Relaxed crystal structures

BiHgO3 (R3), relaxed in r2SCAN+rVV10:
{"group": "R3", "cell": {"a": 5.919, "c": 14.48}, "sites": [["Bi", "3a", 0, 0, 0], ["Bi", "3a", 0, 0, 0.292], ["Hg", "3a", 0, 0, 0.5222], ["Hg", "3a", 0, 0, 0.7633], ["O", "9b", 0.0427, 0.3242, 0.892], ["O", "9b", 0.0541, 0.6605, 0.0531]]}

CdSbO3 (R3), relaxed in r2SCAN+rVV10:
{"group": "R3", "cell": {"a": 5.656, "c": 14.45}, "sites": [["Sb", "3a", 0, 0, 0], ["Sb", "3a", 0, 0, 0.2933], ["Cd", "3a", 0, 0, 0.5111], ["Cd", "3a", 0, 0, 0.7769], ["O", "9b", 0.0518, 0.3284, 0.8943], ["O", "9b", 0.0473, 0.6417, 0.0464]]}

BiCdO3 (R3), relaxed in r2SCAN+rVV10:
{"group": "R3", "cell": {"a": 5.805, "c": 14.607}, "sites": [["Bi", "3a", 0, 0, 0], ["Bi", "3a", 0, 0, 0.285], ["Cd", "3a", 0, 0, 0.5044], ["Cd", "3a", 0, 0, 0.7739], ["O", "9b", 0.0364, 0.3195, 0.8861], ["O", "9b", 0.0443, 0.6433, 0.0465]]}

ZnSbO3 (R3), relaxed in r2SCAN+rVV10:
{"group": "R3", "cell": {"a": 5.444, "c": 13.692}, "sites": [["Sb", "3a", 0, 0, 0], ["Sb", "3a", 0, 0, 0.283], ["Zn", "3a", 0, 0, 0.4976], ["Zn", "3a", 0, 0, 0.7704], ["O", "9b", 0.0308, 0.3212, 0.8827], ["O", "9b", 0.0333, 0.6177, 0.0448]]}

CaBiO3 (R3), relaxed in r2SCAN+rVV10:
{"group": "R3", "cell": {"a": 5.841, "c": 14.908}, "sites": [["Bi", "3a", 0, 0, 0], ["Bi", "3a", 0, 0, 0.2878], ["Ca", "3a", 0, 0, 0.503], ["Ca", "3a", 0, 0, 0.7789], ["O", "9b", 0.0469, 0.3228, 0.8884], ["O", "9b", 0.0442, 0.641, 0.0465]]}
